Relaxed surfaces of PdPtSb2Se2 (P21)

Miller indices refer to the conventional cell with roughly a = 6.3 Å, b = 6.4 Å, c = 6.4 Å, beta = 90.1°. A slab's termination, or an adsorbate's site, needn't be the most stable one. Unless it was free, the lattice is the bulk crystal's, which may come from another functional.

A (100) slab (4 Pd, 4 Pt, 8 Sb and 8 Se atoms), relaxed in r2SCAN+rVV10:
24
Lattice="6.3789 0 0 0 6.3559 0 0 0 25.3682" pbc="T T F"
Se 4.08 5.537 7.138
Se 0.941 4.065 7.189
Pt 3.241 3.298 8.02
Pd 0.054 6.327 7.997
Sb 2.494 0.785 8.517
Sb 5.682 2.484 8.553
Sb 2.311 3.967 10.376
Sb 5.481 5.641 10.371
Pd 3.04 0.039 11.12
Pt 6.254 3.211 11.101
Se 0.625 0.809 11.889
Se 3.84 2.446 11.901
Se 0.651 3.957 13.467
Se 3.814 5.594 13.479
Pd 6.229 0.008 14.249
Pt 3.065 3.192 14.267
Sb 2.291 0.762 14.997
Sb 5.501 2.436 14.992
Sb 2.493 3.92 16.816
Sb 5.683 5.618 16.851
Pt 0.052 3.105 17.348
Pd 3.243 0.076 17.372
Se 0.891 0.866 18.23
Se 4.13 2.338 18.179
